Relaxed surfaces of Os4PbSb12 (Im-3)

Miller indices refer to the conventional cell with roughly a = 9.4 Å. A slab's termination, or an adsorbate's site, needn't be the most stable one. Unless it was free, the lattice is the bulk crystal's, which may come from another functional.

A (100) slab (12 Os, 3 Pb and 36 Sb atoms), relaxed in r2SCAN with the first 17 atoms held:
51
Lattice="9.3974 0 0 0 9.3974 0 0 0 27.0517" pbc="T T F"
Sb 1.521 4.699 11.909
Sb 7.877 4.699 11.909
Sb 0 1.464 11.965
Sb 0 7.933 11.965
Os 2.349 2.349 12.794
Os 7.048 2.349 12.794
Os 2.349 7.048 12.794
Os 7.048 7.048 12.794
Sb 4.699 3.234 13.622
Sb 4.699 6.163 13.622
Sb 3.178 0 13.679
Sb 6.219 0 13.679
Pb 0 0 15.143
Sb 1.464 3.178 15.143
Sb 7.933 3.178 15.143
Sb 1.464 6.219 15.143
Sb 7.933 6.219 15.143
Sb 4.699 3.25 7.308
Sb 4.699 6.148 7.308
Sb 3.176 0 7.371
Sb 6.221 0 7.371
Os 2.416 2.312 8.175
Os 6.981 2.312 8.175
Os 2.416 7.085 8.175
Os 6.981 7.085 8.175
Sb 0 1.449 8.808
Sb 0 7.949 8.808
Sb 1.485 4.699 8.892
Sb 7.912 4.699 8.892
Pb 4.699 4.699 10.019
Sb 3.237 1.5 10.475
Sb 6.16 1.5 10.475
Sb 3.237 7.897 10.475
Sb 6.16 7.897 10.475
Sb 4.699 3.187 16.594
Sb 4.699 6.211 16.594
Sb 3.213 0 16.695
Sb 6.184 0 16.695
Os 2.354 2.386 17.611
Os 7.043 2.386 17.611
Os 2.354 7.011 17.611
Os 7.043 7.011 17.611
Sb 0 1.394 18.113
Sb 0 8.004 18.113
Sb 1.452 4.699 18.187
Sb 7.945 4.699 18.187
Pb 4.699 4.699 19.214
Sb 3.252 1.459 19.91
Sb 6.145 1.459 19.91
Sb 3.252 7.938 19.91
Sb 6.145 7.938 19.91

A (110) slab (16 Os, 4 Pb and 48 Sb atoms), relaxed in r2SCAN with the first 28 atoms held:
68
Lattice="8.1384 0 0 -2.7128 15.3459 0 0 0 27.7099" pbc="T T F"
Os 4.069 0 11.608
Os 1.356 3.836 11.608
Pb 5.426 3.836 11.608
Os -1.356 7.673 11.608
Pb 0 11.509 11.608
Os 4.069 11.509 11.608
Sb -0.033 1.839 12.643
Sb 4.436 7.029 12.643
Sb 2.68 9.512 12.643
Sb -0.989 14.702 12.643
Sb -0.033 5.732 12.82
Sb 2.68 13.405 12.82
Sb 4.436 1.343 13.855
Sb 2.745 3.735 13.855
Sb -0.989 9.016 13.855
Sb 5.458 11.408 13.855
Os 6.782 1.918 14.93
Sb 6.415 4.536 14.89
Os 4.069 5.755 14.93
Os 1.356 9.591 14.93
Sb 0.989 12.209 14.89
Os -1.356 13.428 14.93
Sb 1.723 6.973 14.97
Sb 4.436 14.646 14.97
Sb 2.68 0.102 16.006
Sb 0.989 2.493 16.006
Sb 5.393 7.775 16.006
Sb 3.702 10.166 16.006
Sb 1.724 6.974 7.42
Sb 4.433 14.642 7.426
Sb 1.232 0.87 8.334
Sb 4.673 3.305 8.332
Sb 3.944 8.544 8.339
Sb -0.75 10.978 8.327
Os 6.89 1.784 8.37
Os 3.98 5.9 8.37
Os 1.463 9.459 8.371
Os -1.445 13.572 8.372
Sb -0.175 3.864 9.492
Sb 6.296 6.221 9.495
Sb 2.538 11.536 9.496
Sb 0.874 13.893 9.491
Sb 2.952 2.088 10.505
Sb 5.668 9.762 10.508
Sb 6.429 0.586 10.602
Sb 2.697 5.866 10.602
Sb 1.004 8.259 10.603
Sb 5.408 13.538 10.602
Sb 0.021 5.749 16.967
Sb 2.729 13.459 16.997
Sb 3.675 4.436 17.146
Sb 5.424 2.042 17.152
Sb 0.062 9.68 17.211
Sb -1.654 12.137 17.191
Os 6.752 7.649 18.308
Os 4.088 11.501 18.285
Os 4.163 0.049 18.362
Os 1.376 3.909 18.401
Sb 1.908 1.337 18.804
Sb 5.355 9.542 19.136
Sb 7.049 3.249 19.234
Sb 5.306 5.595 19.192
Sb 1.727 10.953 19.291
Sb 0.071 13.336 19.304
Pb 4.857 13.738 19.742
Pb 0.716 7.09 19.894
Sb 5.653 0.749 20.326
Sb 2.601 4.825 20.472

A (310) slab (16 Os, 4 Pb and 48 Sb atoms), relaxed in r2SCAN with the first 23 atoms held:
68
Lattice="9.3974 0 0 -4.6987 14.8586 0 0 0 26.5002" pbc="T T F"
Sb 0 14.352 11.143
Sb 1.521 4.361 11.222
Sb 7.877 4.361 11.222
Sb 4.699 9.335 11.337
Os 2.349 0 12.245
Os 7.048 0 12.245
Sb 4.699 5.524 13.153
Sb 0 0.506 13.347
Sb -1.521 10.498 13.268
Sb 1.521 10.498 13.268
Os 2.349 4.458 13.731
Os 7.048 4.458 13.731
Sb -1.464 6.948 13.688
Sb 1.464 6.948 13.688
Pb 4.699 11.887 13.731
Sb 3.234 1.967 13.774
Sb 6.163 1.967 13.774
Sb 4.699 8.409 14.115
Sb -1.521 13.276 14.194
Sb 1.521 13.276 14.194
Sb 0 3.392 14.308
Os -2.349 8.915 15.217
Os 2.349 8.915 15.217
Sb 0 2.323 7.162
Sb 3.242 7.551 7.2
Sb 6.156 7.551 7.2
Os 2.321 1.423 7.878
Os 7.076 1.423 7.878
Sb 3.277 3.839 8.004
Sb 6.121 3.839 8.004
Sb -3.267 13.795 7.973
Sb 3.267 13.795 7.973
Pb 0 8.007 8.126
Sb 0 4.989 8.296
Sb -3.254 10.292 8.286
Sb 3.254 10.292 8.286
Sb 4.699 0.611 8.402
Os 2.29 5.971 9.121
Os 7.108 5.971 9.121
Sb 1.479 1.559 10.308
Sb 7.918 1.559 10.308
Sb 4.699 6.493 10.287
Sb 0 11.418 10.33
Os -2.324 10.432 10.718
Os 2.324 10.432 10.718
Sb -1.494 7.907 10.844
Sb 1.494 7.907 10.844
Sb -3.236 12.892 10.753
Sb 3.236 12.892 10.753
Pb 4.699 2.698 11.095
Sb 3.228 4.509 16.223
Sb 6.17 4.509 16.223
Sb 0 9.436 16.155
Sb 4.699 14.397 16.272
Sb -3.297 10.943 16.546
Sb 3.297 10.943 16.546
Sb 3.238 0.935 16.63
Sb 6.16 0.935 16.63
Os -2.301 13.303 16.614
Os 2.301 13.303 16.614
Sb 3.271 7.302 17.112
Sb 6.126 7.302 17.112
Pb 0 4.562 17.165
Sb 0 12.307 17.17
Os 2.389 2.875 18.034
Os 7.008 2.875 18.034
Sb 0 1.761 18.208
Sb 4.699 3.044 19.045

A (301) slab (16 Os, 4 Pb and 48 Sb atoms), relaxed in r2SCAN with the first 29 atoms held:
68
Lattice="9.3974 0 0 4.6987 14.8586 0 0 0 26.8132" pbc="T T F"
Sb 4.699 2.394 11.108
Sb 4.699 12.271 11.194
Sb 7.933 8.958 11.693
Sb 10.862 8.958 11.693
Sb 3.178 5.48 12.077
Sb 6.219 5.48 12.077
Os 2.349 2.972 12.174
Os 7.048 2.972 12.174
Sb 1.521 0.463 12.271
Sb 7.877 0.463 12.271
Sb 7.933 11.844 12.655
Sb 10.862 11.844 12.655
Sb 9.397 3.549 13.24
Sb 4.699 8.531 13.153
Pb 4.699 0 13.66
Os 2.349 7.429 13.66
Os 7.048 7.429 13.66
Sb 4.699 11.309 14.08
Sb 9.397 6.328 14.166
Sb 3.234 3.015 14.665
Sb 6.163 3.015 14.665
Sb 6.219 14.396 15.049
Sb 12.575 14.396 15.049
Os 7.048 11.887 15.146
Os 11.747 11.887 15.146
Sb 7.877 9.378 15.242
Sb 10.918 9.378 15.242
Sb 3.234 5.9 15.626
Sb 6.163 5.9 15.626
Sb 9.397 5.506 7.065
Os 2.291 4.47 7.932
Os 7.107 4.47 7.932
Sb 4.699 3.627 8.201
Sb 9.397 8.254 8.258
Sb 1.436 0.093 8.692
Sb 7.961 0.093 8.692
Sb 3.205 6.456 9.301
Sb 6.192 6.456 9.301
Os 7.105 8.944 9.265
Os 11.689 8.944 9.265
Sb 7.883 11.378 9.253
Sb 10.912 11.378 9.253
Sb 1.495 2.853 9.718
Sb 7.903 2.853 9.718
Pb 9.397 5.652 10.085
Sb 4.699 9.548 10.257
Sb 9.397 14.469 10.456
Os 7.068 13.403 10.609
Os 11.726 13.403 10.609
Sb 9.397 2.661 16.017
Sb 9.397 12.618 15.969
Os 2.302 1.51 16.776
Os 7.095 1.51 16.776
Sb 4.699 0.426 16.901
Pb 4.699 8.213 17.149
Sb 9.397 5.478 17.237
Sb 6.191 11.633 17.579
Sb 12.604 11.633 17.579
Sb 7.916 8.517 18.039
Sb 10.879 8.517 18.039
Sb 3.231 3.571 18.057
Sb 6.166 3.571 18.057
Os 2.515 6.1 18.098
Os 6.882 6.1 18.098
Sb 6.163 14.489 18.498
Sb 12.632 14.489 18.498
Pb 9.397 2.379 18.967
Sb 4.699 6.284 19.513
